Relaxed structures: amorphous SiO2/HfO2 with an oxide layer of 50% Ba and 50% Eu

Each slab has the added oxide between SiO2 below and HfO2 above. Learned potentials melted, quenched and relaxed it. DFT then relaxed only its middle, for up to 12 steps.

A slab (Ba4Eu4Hf24O106Si24), relaxed in r2SCAN:
162
Lattice="10.5 0 0 0 10.5 0 0 0 30" pbc="T T F"
O 8.34 2.939 5.387
O 9.342 5.638 5.626
O 2.795 9.296 5.817
O 4.373 0.968 5.975
O 0.444 3.66 5.985
O 0.24 7.899 5.95
Si 9.357 4.074 6.073
O 2.63 5.498 6.091
O 7.881 7.636 6.347
O 5.598 9.187 6.397
O 5.832 3.13 6.515
Si 9.432 7.019 6.494
Si 4.148 9.952 6.522
O 2.979 3.093 6.591
Si 1.805 4.212 6.716
O 5.072 6.774 6.684
Si 1.552 8.604 6.689
Si 4.413 2.364 6.823
Si 7.42 2.819 6.795
Si 6.339 7.835 6.961
Si 3.541 6.37 7.139
O 8.438 3.956 7.471
O 2.469 7.542 7.554
O 0.802 9.751 7.553
O 7.462 1.465 7.728
O 9.897 6.681 8.034
O 3.784 10.035 8.115
O 1.189 4.68 8.173
O 4.423 2.023 8.411
O 3.766 5.393 8.414
O 6.7 7.83 8.539
Si 0.62 0.262 8.792
O 9.77 1.144 8.779
O 1.883 1.278 8.793
Si 3.447 0.871 8.976
Si 0.252 5.694 9.034
Si 8.202 1.289 9.183
O 9.821 4.663 9.823
O 7.489 5.536 9.756
O 0.884 6.903 9.917
Si 6.66 6.91 9.869
O 7.993 2.726 9.991
Si 3.939 5.45 10.01
O 7.796 10.482 10.045
O 0.886 9.726 10.077
O 5.228 6.346 10.317
Si 8.368 4.293 10.371
O 3.705 0.567 10.547
O 3.541 3.925 10.541
Si 0.491 8.262 10.703
O 9.38 8.347 10.677
O 6.935 8.08 10.972
O 2.905 6.118 11.09
Si 8.102 9.244 11.093
Si 2.45 4.619 11.61
O 0.888 4.501 11.756
O 8.251 4.445 11.99
Si 3.692 0.498 12.176
O 1.008 8.043 12.258
O 8.152 9.692 12.617
O 3.008 9.588 12.679
O 5.153 0.516 12.81
O 2.711 1.649 12.788
O 2.977 4.235 13.103
Si 2.287 8.283 13.31
Ba 5.669 8.452 13.28
Si 7.65 5.087 13.408
O 7.988 6.669 13.534
O 3.433 7.2 13.609
O 6.096 4.757 13.668
Eu 0.207 4.989 13.781
Si 2.613 2.803 13.915
O 1.082 2.983 14.417
Ba 6.186 2.064 14.546
O 8.627 4.256 14.517
Eu 9.058 8.743 14.46
O 1.498 8.474 14.764
Eu 4.12 5.267 14.889
O 3.754 2.907 15.024
O 10.132 6.808 15.123
O 1.873 5.77 15.389
O 8.707 0.399 15.465
O 7.003 8.733 15.493
Si 1.103 7.153 15.764
Ba 9.868 2.383 16.114
Ba 7.752 6.267 16.464
O 5.422 5.252 16.554
O 6.087 0.931 16.895
Hf 7.59 10.029 16.898
O 9.135 8.578 16.984
O 1.129 7.546 17.312
O 8.977 0.015 18.622
O 6.48 2.954 18.647
Hf 10.358 8.504 18.585
O 3.878 2.795 18.664
O 1.089 2.96 18.745
Eu 5.184 4.801 18.701
O 9.403 6.356 18.744
O 6.584 6.845 18.695
O 6.562 9.681 18.679
O 1.036 10.22 18.71
Hf 5.28 1.298 18.761
O 9.125 3.023 18.768
O 3.899 6.771 18.831
O 4.007 9.98 18.852
Hf 10.326 4.644 19.223
Hf 10.481 1.34 19.348
Hf 5.209 8.281 19.299
O 1.444 8.143 20.061
Hf 2.693 2.986 20.249
O 1.47 5.01 20.171
Hf 2.551 10.037 20.245
Hf 7.659 3.015 20.257
Hf 7.832 6.607 20.267
Hf 7.784 10.029 20.327
O 6.606 1.195 20.37
O 6.811 4.857 20.381
Hf 2.673 6.597 20.365
O 9.187 8.4 20.452
O 1.431 1.279 20.68
O 3.909 1.288 20.736
O 9.131 1.293 20.833
O 3.878 4.717 20.755
O 9.252 4.702 20.816
O 6.628 8.281 20.774
O 3.89 8.342 20.863
O 2.764 3.04 22.426
O 8.015 3.039 22.416
O 2.765 6.539 22.427
O 8.016 6.539 22.416
O 2.764 10.041 22.427
O 8.015 10.041 22.417
O 0.043 3.037 22.617
O 5.29 3.035 22.622
O 0.043 6.537 22.615
O 5.29 6.534 22.62
O 0.041 10.035 22.618
O 5.29 10.035 22.622
Hf 4.177 1.286 22.913
Hf 9.429 1.286 22.901
Hf 4.177 4.785 22.913
Hf 9.429 4.786 22.901
Hf 4.178 8.285 22.912
Hf 9.43 8.285 22.901
Hf 1.512 3.035 24.009
Hf 6.766 3.034 24.003
Hf 1.511 6.535 24.009
Hf 6.766 6.534 24.002
Hf 1.512 10.034 24.009
Hf 6.766 10.034 24.003
O 0.365 1.285 24.429
O 2.806 1.289 24.386
O 5.619 1.284 24.434
O 8.059 1.288 24.374
O 0.365 4.787 24.431
O 2.806 4.785 24.385
O 5.619 4.785 24.434
O 8.059 4.787 24.372
O 0.364 8.284 24.431
O 2.807 8.288 24.383
O 5.619 8.284 24.434
O 8.058 8.287 24.371

A slab (Ba4Eu4Hf24O106Si24), relaxed in r2SCAN:
162
Lattice="10.5 0 0 0 10.5 0 0 0 30" pbc="T T F"
O 9.453 3.037 5.44
O 6.88 1.986 5.451
O 0.9 5.006 5.544
O 8.8 5.603 5.665
O 7.811 8.13 5.686
O 8.746 0.333 5.824
O 3.539 5.602 5.842
O 6.226 5.941 5.944
Si 8.409 1.913 6.027
O 4.389 0.881 6.103
O 4.967 3.49 6.149
Si 9.922 4.499 6.06
O 1.839 7.519 6.055
Si 2.026 5.938 6.308
Si 7.684 6.596 6.287
Si 5.539 1.998 6.373
O 10.185 8.838 6.373
Si 8.664 9.329 6.434
O 2.057 10.131 6.355
Si 4.941 5.082 6.46
Si 1.22 8.806 6.797
Si 3.386 0.126 7.144
O 8.416 2.32 7.598
O 10.035 4.465 7.689
O 3.985 9.291 7.83
O 5.978 1.661 7.919
O 1.813 5.718 7.909
O 7.998 6.759 7.902
O 8.048 9.364 7.954
O 4.933 5.23 8.064
O 3.024 1.074 8.388
O 1.264 8.725 8.419
O 1.68 3.224 8.486
Si 0.859 4.606 8.603
O 5.887 7.891 8.613
Si 7.259 2.281 8.713
Si 7.469 8.053 8.754
Si 4.512 8.521 9.132
Si 2.859 2.425 9.25
O 6.81 3.728 9.253
Si 5.32 4.393 9.381
O 4.229 3.215 9.464
Si 0.577 9.096 9.813
O 7.721 1.292 9.899
O 3.411 7.553 9.896
O 9.625 9.842 9.851
O 0.774 5.041 10.145
O 7.801 7.935 10.324
O 10.33 1.735 10.423
Si 9.069 0.709 10.55
O 1.512 10.192 10.54
O 4.808 9.293 10.616
O 5.337 5.302 10.685
O 0.459 7.732 10.659
O 2.417 2.102 10.786
Si 1.183 1.158 11.151
Si 0.304 6.165 11.207
O 9.204 5.897 11.263
Si 3.741 8.233 11.399
Si 8.252 7.13 11.692
O 8.777 0.514 12.137
Si 5.494 5.81 12.215
O 4.512 7.128 12.342
O 6.959 6.474 12.415
O 2.686 8.841 12.38
O 1.016 6.254 12.632
O 0.811 0.991 12.708
O 8.945 8.116 12.73
Eu 0.647 8.639 13.243
O 5.109 4.774 13.345
Si 9.783 1.029 13.429
Ba 6.663 9.608 13.395
O 9.323 2.427 13.953
Ba 2.838 5.684 14.302
O 9.875 10.239 14.378
Ba 7.108 3.243 14.696
O 6.153 0.887 14.819
O 1.666 8.1 15.098
O 4.118 9.029 16.143
Si 2.639 8.31 16.382
O 5.867 5.802 16.6
O 3.245 6.807 16.719
Eu 5.209 0.569 16.806
Ba 9.882 10.101 16.973
O 3.531 2.111 17.187
O 6.568 2.5 17.21
Hf 5.261 7.515 17.22
O 6.622 8.969 17.29
Eu 4.777 3.961 17.505
O 1.874 9.174 17.515
O 9.818 2.148 17.567
Hf 8.163 2.371 18.493
Eu 1.727 2.382 18.756
O 8.296 0.301 18.892
O 3.151 4.334 19.01
O 5.525 0.194 19.107
O 8.406 4.311 19.075
O 5.619 7.329 19.185
O 0.706 0.324 19.302
O 0.589 4.232 19.302
O 8.149 7.481 19.329
O 5.758 4.226 19.405
O 0.475 7.435 19.373
O 3.017 7.431 19.386
Hf 7.063 9.281 19.458
Hf 1.732 9.055 19.612
Hf 7.158 5.747 19.778
Hf 1.855 5.776 19.779
O 3.364 2.109 20.37
O 8.653 2.245 20.52
Hf 4.624 0.608 20.837
Hf 9.786 0.563 20.787
Hf 4.402 3.888 20.825
Hf 9.756 4.001 20.791
O 3.329 9.485 20.752
Hf 4.417 7.501 20.875
Hf 9.593 7.545 20.863
O 8.575 9.36 20.933
O 3.314 5.683 21.176
O 8.567 5.732 21.176
O 5.859 9.17 21.221
O 0.514 2.278 21.284
O 0.575 5.777 21.345
O 5.84 5.901 21.331
O 0.564 9.185 21.306
O 5.692 2.286 21.365
O 4.636 0.519 22.946
O 9.885 0.516 22.942
O 4.635 4.016 22.946
O 9.884 4.012 22.938
O 4.635 7.517 22.945
O 9.883 7.515 22.938
O 1.916 0.515 23.137
O 7.165 0.521 23.14
O 1.915 4.018 23.133
O 7.164 4.019 23.14
O 1.914 7.516 23.138
O 7.164 7.52 23.145
Hf 0.8 2.266 23.419
Hf 6.05 2.269 23.429
Hf 0.802 5.765 23.42
Hf 6.052 5.769 23.43
Hf 0.802 9.266 23.421
Hf 6.053 9.27 23.428
Hf 3.388 0.516 24.529
Hf 8.639 0.518 24.529
Hf 3.386 4.016 24.529
Hf 8.64 4.016 24.527
Hf 3.388 7.515 24.53
Hf 8.642 7.516 24.529
O 2.243 2.269 24.945
O 4.685 2.266 24.905
O 9.938 2.267 24.898
O 4.686 5.768 24.904
O 9.938 5.764 24.895
O 4.686 9.266 24.901
O 9.938 9.261 24.897
O 7.494 2.27 24.953
O 2.243 5.766 24.95
O 7.496 5.767 24.956
O 2.244 9.267 24.951
O 7.496 9.273 24.955

A slab (Ba4Eu4Hf24O106Si24), relaxed in r2SCAN:
162
Lattice="10.5 0 0 0 10.5 0 0 0 30" pbc="T T F"
O 8.882 0.385 5.266
O 0.942 1.291 5.359
O 3.593 0.827 5.493
O 0.524 9.231 5.489
O 6.196 0.616 5.578
O 0.556 6.672 5.72
Si 10.387 0.167 5.846
O 2.601 3.229 6.001
Si 7.65 1.052 6.112
Si 2.325 1.642 6.102
O 7.774 2.646 6.059
O 9.667 4.363 6.217
O 2.803 8.039 6.225
Si 1.197 8.036 6.341
O 5.389 7.23 6.408
Si 4.857 0.524 6.477
O 7.023 5.058 6.482
Si 8.195 3.984 6.838
O 4.294 5.002 6.813
Si 0.125 5.529 6.787
Si 5.708 5.776 7.07
Si 4.173 8.086 7.085
Si 2.924 4.26 7.216
O 4.696 9.592 7.178
O 1.544 5.079 7.447
O 10.269 0.291 7.456
O 7.701 0.554 7.664
O 2.305 1.253 7.705
O 4.858 1.587 7.734
O 9.619 6.216 7.88
O 0.794 8.129 7.939
O 8.339 3.732 8.435
O 8.791 8.791 8.361
Si 8.999 10.402 8.366
Si 3.509 1.893 8.612
O 3.242 3.494 8.621
O 3.883 7.493 8.579
Si 9.894 7.629 8.617
O 5.988 5.991 8.657
Si 5.036 6.866 9.652
O 5.967 3.191 9.784
O 9.265 0.307 9.908
Si 7.508 3.772 9.912
O 3.786 1.528 10.139
O 10.138 7.275 10.154
O 5.865 8.017 10.446
Ba 10.413 4.481 10.622
O 7.808 5.115 10.635
O 8.348 2.589 10.713
O 4.362 5.949 10.748
Si 4.988 2.48 10.866
Ba 1.779 10.194 11.024
Si 9.158 1.298 11.243
O 2.028 5.023 11.383
O 5.823 1.364 11.616
O 8.262 8.256 11.636
O 0.125 1.65 11.747
O 4.244 3.529 11.798
Si 3.525 5.015 11.777
Si 9.734 7.544 11.759
Si 6.685 8.068 11.877
O 0.367 8.564 12.261
O 8.219 0.669 12.449
O 9.783 6.218 12.645
O 6.175 9.474 12.639
Si 6.623 0.554 12.723
O 6.335 6.889 12.881
O 2.916 0.049 13.117
O 3.732 5.576 13.318
O 6.348 4.101 14.136
O 6.152 1.028 14.194
O 1.984 3.684 14.344
Eu 1.665 1.348 14.484
Hf 5.615 6.009 14.496
Eu 0.953 8.196 14.458
Ba 8.955 4.68 14.554
Eu 4.405 9.816 14.594
O 0.171 10.223 14.594
Si 2.845 4.974 14.699
Hf 5.418 2.819 15.345
O 2.194 6.29 15.335
O 4.838 7.654 15.285
O 4.249 4.623 15.529
Ba 8.622 0.269 15.619
O 2.574 9.162 15.597
O 3.738 1.428 15.65
O 7.104 6.157 15.893
O 10.152 7.051 15.947
O 10.449 2.157 15.981
O 7.197 2.56 16.221
O 0.178 4.597 16.861
O 5.06 10.013 16.98
Eu 3.469 7.885 17.09
Si 0.221 6.207 17.169
Si 0.346 3.011 17.256
O 4.959 2.833 17.42
Hf 3.878 1.057 17.771
Hf 7.205 6.574 17.784
O 1.821 2.658 17.904
O 8.055 8.442 17.903
O 1.601 6.615 17.956
O 7.928 0.767 18.091
Hf 6.785 2.548 18.155
O 2.549 9.985 18.191
O 7.409 4.556 18.276
O 5.641 7.694 18.285
O 9.529 6.325 18.382
O 9.771 2.816 18.534
Hf 6.429 9.657 18.454
O 5.588 0.948 18.978
O 10.174 9.834 19.151
Hf 9.21 1.031 19.703
Hf 8.963 4.586 19.659
Hf 9.168 8.134 19.706
O 3.232 1.367 19.845
O 3.142 7.986 19.912
Hf 1.645 9.789 19.892
Hf 1.849 2.923 19.953
O 3.139 4.617 19.983
O 0.514 4.654 20.039
Hf 1.898 6.311 19.974
O 7.806 2.766 20.087
O 7.809 6.42 20.07
O 7.708 9.726 20.13
O 0.667 1.269 20.302
O 0.588 7.865 20.294
O 5.208 2.87 21.237
O 5.19 6.344 21.248
O 5.171 9.818 21.181
O 8.653 1.03 21.694
Hf 4.224 1.112 21.712
O 8.617 4.583 21.675
Hf 4.2 8.08 21.745
O 8.663 8.106 21.718
O 2.671 9.883 21.747
O 2.734 2.853 21.837
Hf 4.233 4.6 21.792
O 2.739 6.344 21.857
Hf 7.124 2.845 22.07
Hf 7.123 6.348 22.07
Hf 7.123 9.846 22.073
O 6.233 1.096 22.695
O 0.209 2.836 22.726
O 6.235 4.596 22.688
O 0.208 6.341 22.729
O 6.233 8.096 22.697
O 0.207 9.84 22.738
Hf 9.645 1.094 23.443
Hf 9.647 4.594 23.43
Hf 9.645 8.094 23.438
O 3.286 1.092 23.616
O 3.288 4.596 23.614
O 3.29 8.094 23.626
Hf 1.959 2.841 23.663
Hf 1.96 6.342 23.665
Hf 1.96 9.84 23.668
O 8.431 2.844 23.789
O 8.429 6.338 23.785
O 8.429 9.84 23.796
O 0.92 1.094 24.512
O 0.92 4.589 24.502
O 0.919 8.088 24.51

A slab (Ba4Eu4Hf24O106Si24), relaxed in r2SCAN:
162
Lattice="10.5 0 0 0 10.5 0 0 0 30" pbc="T T F"
O 8.595 2.858 5.483
O 10.207 0.818 5.747
O 0.786 3.398 5.659
O 5.875 2.416 5.804
O 2.65 5.409 5.821
O 3.262 2.797 5.958
O 3.583 8.041 6.031
O 1.741 9.798 6.023
Si 10.053 2.413 6.085
O 4.184 0.282 6.243
Si 7.246 3.088 6.384
Si 2.167 3.931 6.362
O 9.866 8.601 6.441
Si 4.482 1.883 6.488
O 5.073 6.066 6.595
Si 3.532 6.531 6.635
O 7.477 7.368 6.633
Si 3.209 9.513 6.619
Si 0.245 10.005 6.557
O 7.181 4.684 6.666
Si 6.567 6.095 7.17
Si 8.673 8.107 7.465
O 10.048 2.59 7.695
O 7.49 2.323 7.793
O 2.063 4.099 7.997
O 4.572 2.184 8.077
O 0.291 10.341 8.147
O 2.935 6.519 8.156
O 3.147 9.309 8.221
O 8.343 9.506 8.26
Si 8.811 2.454 8.715
O 8.938 7.068 8.734
O 6.499 6.269 8.791
Si 2.335 5.307 9.067
O 8.931 4.092 9.232
Si 9.527 10.202 9.157
O 0.745 5.714 9.416
O 5.382 8.432 9.403
Si 9.605 5.612 9.504
Si 4.531 1.882 9.627
Si 4.062 9.339 9.558
O 9.027 1.195 9.684
O 4.619 0.311 9.885
Si 6.253 7.253 10.106
O 5.819 2.676 10.177
O 3.208 2.476 10.369
O 3.214 5.075 10.357
O 9.721 9.367 10.518
O 7.625 7.753 10.835
O 3.141 8.889 10.813
O 9.391 5.612 11.146
Si 3.176 3.777 11.36
O 5.376 6.721 11.378
O 7.111 4.33 11.618
Si 8.623 8.778 11.625
Si 5.987 3.186 11.701
O 4.558 3.762 12.21
Si 8.62 4.556 12.152
O 1.919 3.88 12.297
O 7.735 9.915 12.295
Si 3.119 9.345 12.379
O 9.332 3.159 12.533
O 6.31 1.891 12.576
O 3.224 0.408 12.713
O 9.652 8.157 12.781
Si 4.985 7.02 12.943
O 1.695 8.785 12.943
Ba 1.055 6.107 13.129
O 4.452 8.62 13.103
Eu 8.332 1.232 13.27
O 3.738 6.152 13.437
O 8.478 5.418 13.534
Si 0.224 9.019 13.749
O 10.229 0.041 13.781
Ba 1.189 2.103 13.818
O 6.298 6.776 13.924
Eu 4.858 0.981 14.066
O 6.149 4.153 14.482
Si 7.13 5.458 14.495
O 3.459 2.421 14.834
O 0.547 8.275 15.132
O 7.176 1.598 15.159
Eu 3.845 4.737 15.235
O 1.949 5.868 15.636
O 3.669 10.418 15.873
O 7.764 5.205 15.975
Eu 2.697 7.884 16.203
Hf 6.954 3.178 16.319
O 4.7 6.415 16.379
O 1.274 2.664 16.5
Hf 3.076 1.612 16.725
O 5.034 2.992 16.696
Ba 10.074 6.359 17.054
Ba 5.831 9.733 17.546
O 7.04 1.906 17.996
O 9.329 4.013 18.041
O 1.396 8.296 17.962
O 1.681 0.715 18.101
Hf 0.194 2.555 18.199
O 3.893 7.971 18.202
O 9.164 8.477 18.17
O 9.529 0.935 18.261
Hf 5.085 6.266 18.33
O 4.202 1.258 18.374
O 3.886 4.479 18.377
O 6.525 4.66 18.532
O 6.614 7.447 18.679
Hf 0.16 9.748 18.671
Hf 5.344 2.952 18.89
O 1.576 2.963 19.531
O 1.57 6.222 19.648
O 6.975 9.969 19.684
Hf 8.018 1.135 19.771
Hf 8.192 4.357 19.756
Hf 2.634 7.99 19.759
Hf 8.059 8.188 19.797
Hf 2.857 0.817 19.89
Hf 2.638 4.623 19.923
O 8.882 6.232 20.155
O 1.514 9.702 20.157
O 9.406 2.738 20.269
O 6.817 2.768 20.281
O 4.113 6.297 20.264
O 4.011 9.767 20.291
O 9.406 9.817 20.337
O 3.993 2.747 20.387
O 2.893 1.019 21.941
O 8.143 1.025 21.935
O 2.889 4.522 21.939
O 8.138 4.524 21.936
O 2.891 8.022 21.942
O 8.141 8.016 21.939
O 0.168 1.017 22.137
O 5.42 1.019 22.128
O 0.166 4.519 22.141
O 5.416 4.519 22.129
O 0.168 8.013 22.14
O 5.418 8.019 22.13
Hf 4.302 2.768 22.42
Hf 9.554 2.768 22.423
Hf 4.302 6.269 22.419
Hf 9.552 6.266 22.429
Hf 4.302 9.769 22.423
Hf 9.555 9.766 22.422
Hf 1.639 1.016 23.526
Hf 6.889 1.019 23.518
Hf 1.64 4.516 23.527
Hf 6.886 4.518 23.52
Hf 1.64 8.015 23.529
Hf 6.887 8.017 23.521
O 2.933 2.768 23.892
O 5.739 2.768 23.946
O 8.181 2.771 23.891
O 2.936 6.269 23.895
O 5.74 6.269 23.944
O 8.181 6.268 23.9
O 2.933 9.771 23.898
O 5.741 9.769 23.947
O 8.181 9.771 23.889
O 0.491 2.767 23.953
O 0.493 6.266 23.959
O 0.491 9.765 23.952

A slab (Ba4Eu4Hf24O106Si24), relaxed in r2SCAN:
162
Lattice="10.5 0 0 0 10.5 0 0 0 29" pbc="T T F"
O 2.804 2.815 5.187
O 8.186 3.61 5.168
O 5.684 2.677 5.334
O 4.209 0.537 5.398
O 9.304 6.249 5.425
O 0.268 4.088 5.508
O 7.726 0.898 5.552
O 0.856 7.983 5.609
Si 4.201 2.12 5.76
Si 7.235 2.443 5.843
Si 9.264 4.665 5.841
O 6.186 9.282 5.83
O 3.549 8.567 5.918
O 8.827 8.846 5.851
Si 1.425 3.113 6.078
Si 9.853 7.605 6.161
Si 4.667 9.713 6.218
Si 7.643 9.903 6.244
O 0.707 1.694 6.472
Si 2.077 8.446 6.593
O 1.689 9.894 7.197
O 4.124 2.274 7.365
O 8.797 4.752 7.396
O 7.365 2.613 7.465
O 1.978 3.761 7.464
Si 0.971 0.713 7.755
O 2.145 7.383 7.826
O 10.065 7.369 7.787
O 4.688 10.034 7.807
O 7.71 10.076 7.854
Si 2.926 2.761 8.332
Si 7.881 3.848 8.383
O 10.11 0.345 8.518
O 1.993 1.491 8.762
Si 0.854 7.152 8.79
O 6.587 4.579 8.968
Si 8.676 10.288 9.126
Si 4.923 10.172 9.397
O 8.867 3.397 9.596
O 1.196 5.81 9.634
O 3.482 3.428 9.682
O 8.621 8.805 9.829
O 5.437 1.128 9.864
O 6.764 6.888 9.924
O 0.669 8.326 9.916
O 6.032 9.205 10.038
O 3.586 9.778 10.235
O 8.025 0.719 10.274
Si 6.526 5.387 10.375
Si 7.244 8.284 10.518
O 3.172 7.246 10.84
Si 6.603 1.177 11.046
O 5.097 5.088 11.045
Si 2.021 6.114 11.014
Si 8.325 3.501 11.135
O 6.897 2.757 11.221
Si 3.953 3.949 11.165
O 7.802 5.039 11.341
Si 0.6 8.38 11.537
Si 3.362 8.751 11.482
O 2.574 4.764 11.674
O 0.936 6.837 12.009
O 1.861 9.299 11.996
Ba 1.763 1.577 12.146
O 7.381 8.206 12.141
O 4.17 2.814 12.23
O 9.441 2.981 12.162
O 9.852 9.011 12.279
O 6.217 0.538 12.448
O 4.236 8.763 12.781
Si 8.7 8.254 13.181
O 9.164 6.853 13.681
Si 9.046 2.793 13.803
O 7.464 2.963 14.007
Eu 5.905 9.355 14.117
O 9.703 1.402 14.258
O 2.719 1.658 14.381
Eu 5.211 2.35 14.357
O 8.157 9.212 14.357
O 9.928 3.909 14.565
Ba 0.997 5.912 14.553
Ba 7.586 5.454 15.148
O 5.592 0.512 15.588
Eu 1.053 2.389 15.671
O 5.613 7.746 15.654
Ba 2.611 9.668 15.706
O 5.473 4.012 15.805
Eu 8.708 0.181 16.019
O 0.74 7.836 16.016
O 0.408 0.358 16.325
O 1.294 4.404 16.54
O 7.567 1.677 17.32
O 6.96 9.397 17.526
O 2.162 1.731 17.605
O 6.809 5.976 17.561
Hf 5.642 7.715 17.614
O 4.261 5.994 17.741
O 9.467 5.96 17.696
O 4.367 9.471 17.723
Hf 5.807 0.638 17.831
Hf 5.486 4.329 17.758
Hf 0.147 7.752 17.847
O 4.751 2.391 17.879
O 9.49 9.493 17.874
O 10.071 2.511 17.972
Hf 0.392 4.471 18.252
O 1.578 9.181 18.297
Hf 0.555 0.586 18.37
O 1.373 6.378 18.68
O 7.121 3.986 18.994
Hf 8.331 2.333 19.172
Hf 8.105 5.915 19.245
Hf 3.168 2.324 19.253
O 1.959 3.997 19.378
Hf 3.122 5.807 19.38
O 6.921 7.659 19.395
Hf 8.085 9.356 19.352
Hf 3.192 9.553 19.403
O 7.044 0.654 19.502
O 4.451 0.639 19.726
O 4.411 4.195 19.719
O 1.929 0.702 19.831
O 9.575 0.668 19.809
O 9.481 4.268 19.808
O 4.024 7.683 19.767
O 9.477 7.66 19.751
O 3.132 2.413 21.433
O 8.383 2.421 21.436
O 3.137 5.919 21.432
O 8.385 5.917 21.438
O 3.135 9.424 21.437
O 8.386 9.418 21.437
O 0.41 2.419 21.633
O 5.66 2.416 21.63
O 0.413 5.917 21.627
O 5.663 5.919 21.634
O 0.412 9.418 21.635
O 5.665 9.418 21.628
Hf 4.546 0.666 21.921
Hf 9.798 0.667 21.921
Hf 4.55 4.167 21.916
Hf 9.796 4.168 21.921
Hf 4.551 7.669 21.918
Hf 9.799 7.667 21.921
Hf 1.884 2.416 23.02
Hf 7.131 2.417 23.021
Hf 1.885 5.916 23.016
Hf 7.135 5.917 23.024
Hf 1.885 9.417 23.022
Hf 7.134 9.417 23.02
O 0.736 0.668 23.448
O 3.177 0.669 23.396
O 5.985 0.667 23.447
O 8.426 0.67 23.392
O 0.738 4.17 23.446
O 3.179 4.167 23.387
O 5.986 4.167 23.445
O 8.428 4.169 23.396
O 0.738 7.665 23.447
O 3.179 7.669 23.388
O 5.987 7.671 23.449
O 8.429 7.667 23.394

A slab (Ba4Eu4Hf24O106Si24), relaxed in r2SCAN:
162
Lattice="10.5 0 0 0 10.5 0 0 0 30" pbc="T T F"
O 7.322 1.73 5.488
O 6.641 9.567 5.568
O 9.236 10.458 5.597
O 0.609 8.67 5.713
O 7.77 4.581 5.806
O 7.495 7.1 5.754
Si 7.697 0.242 6.04
O 1.306 0.767 5.957
O 10.034 6.24 6.019
O 2.22 6.694 6.213
O 4.83 7.526 6.156
Si 6.352 8.117 6.3
Si 0.179 10.134 6.251
O 3.028 2.708 6.427
Si 7.357 3.101 6.394
Si 8.454 5.959 6.396
O 4.219 4.967 6.516
Si 0.727 7.261 6.514
Si 3.73 6.478 6.78
O 5.844 3.1 7.012
Si 1.938 1.7 7.129
Si 4.263 3.494 7.183
O 8.655 2.882 7.323
O 7.672 0.173 7.674
O 0.671 2.4 7.929
O 6.643 8.289 7.883
O 0.143 10.117 7.881
O 8.443 6.073 8.029
O 0.541 7.594 8.114
O 2.887 0.908 8.215
O 3.634 6.554 8.378
Si 9.725 2.888 8.511
Si 7.491 9.409 8.683
O 3.903 3.24 8.775
Si 0.024 8.908 8.962
O 10.012 4.357 9.145
O 8.917 8.783 9.16
Si 3.555 1.783 9.428
Si 8.679 5.26 9.374
O 7.498 4.147 9.715
O 4.9 1.036 9.836
O 9.123 2.087 9.81
Si 3.471 6.686 9.977
O 6.835 9.891 10.056
O 0.757 9.17 10.326
O 2.08 5.927 10.404
O 3.253 8.274 10.38
O 2.603 1.921 10.72
Si 8.038 2.937 10.715
O 8.928 6.143 10.693
Si 6.06 0.557 10.828
O 4.584 6.098 11.043
O 6.956 1.861 11.206
Si 2.02 8.842 11.265
O 8.659 3.789 11.973
Si 1.655 6.006 11.968
Si 9.2 5.348 12.111
O 2.256 10.176 12.101
Si 2.317 1.323 12.21
O 5.484 10.378 12.162
O 0.305 5.271 12.341
O 1.532 7.639 12.282
Si 4.441 5.694 12.655
O 1.043 2.032 12.838
O 2.839 5.423 12.897
O 3.635 1.503 13.173
O 5.276 4.445 13.232
O 8.53 6.196 13.266
Si 4.842 0.428 13.543
O 4.951 6.885 13.667
O 5.845 1.306 14.402
O 4.293 9.67 14.407
Eu 6.848 5.644 14.483
Ba 0.189 8.411 14.552
Hf 0.614 2.235 14.799
O 0.624 0.269 15.048
O 10.238 4.045 15.149
Eu 4.68 3.107 15.27
Hf 4.347 7.947 15.384
O 2.332 2.725 15.515
O 7.017 3.652 15.542
O 2.489 7.555 15.47
O 6.45 7.388 16.01
O 8.515 5.875 16.22
Ba 7.234 0.314 16.329
Hf 8.759 3.824 16.443
O 8.82 8.521 16.504
O 9.618 1.953 16.563
Ba 2.613 0.308 16.653
Ba 1.697 5.29 16.736
O 4.389 5.071 16.815
Si 7.879 7.235 16.828
O 4.796 1.745 16.993
O 4.421 8.98 17.105
O 9.036 3.689 18.418
O 8.683 0.279 18.479
O 1.164 3.195 18.486
O 7.943 7.077 18.459
O 0.804 7.194 18.454
O 0.828 0.135 18.624
O 6.181 3.625 18.552
Hf 10.058 1.859 18.655
Hf 4.814 5.147 18.742
Eu 9.796 8.817 18.66
O 6.15 0.079 18.768
Hf 5.053 1.917 18.928
O 5.361 7.151 18.955
Hf 4.696 9.108 19.038
O 3.598 0.484 19.324
O 2.939 5.618 19.4
O 3.857 3.364 19.643
O 3.034 8.627 19.996
Hf 1.72 7.05 20.147
Hf 1.96 3.725 20.178
Eu 7.677 3.661 20.2
Hf 6.973 7.314 20.245
Hf 7.592 0.217 20.254
Hf 1.914 10.453 20.292
O 8.91 1.786 20.385
O 8.372 8.834 20.369
O 1.123 1.85 20.716
O 6.207 1.825 20.694
O 6.226 5.435 20.667
O 0.663 8.858 20.741
O 0.765 5.309 20.784
O 5.882 8.929 20.766
O 2.01 0.114 22.398
O 7.259 0.114 22.388
O 2.008 3.612 22.395
O 7.257 3.617 22.388
O 2.01 7.118 22.394
O 7.258 7.113 22.386
O 4.731 0.118 22.581
O 9.984 0.115 22.588
O 4.727 3.615 22.58
O 9.982 3.616 22.588
O 4.732 7.115 22.588
O 9.98 7.118 22.582
Hf 0.599 1.866 22.88
Hf 5.847 1.867 22.867
Hf 0.595 5.368 22.873
Hf 5.845 5.364 22.869
Hf 0.6 8.865 22.878
Hf 5.848 8.867 22.867
Hf 3.266 0.114 23.979
Hf 8.511 0.113 23.974
Hf 3.261 3.613 23.977
Hf 8.508 3.615 23.974
Hf 3.261 7.115 23.978
Hf 8.508 7.114 23.973
O 7.215 1.868 24.341
O 1.964 5.369 24.346
O 7.211 5.366 24.345
O 7.216 8.866 24.342
O 1.967 1.866 24.355
O 4.411 1.865 24.397
O 9.656 1.865 24.401
O 4.406 5.361 24.398
O 9.654 5.368 24.397
O 1.969 8.864 24.353
O 4.412 8.868 24.397
O 9.657 8.863 24.401
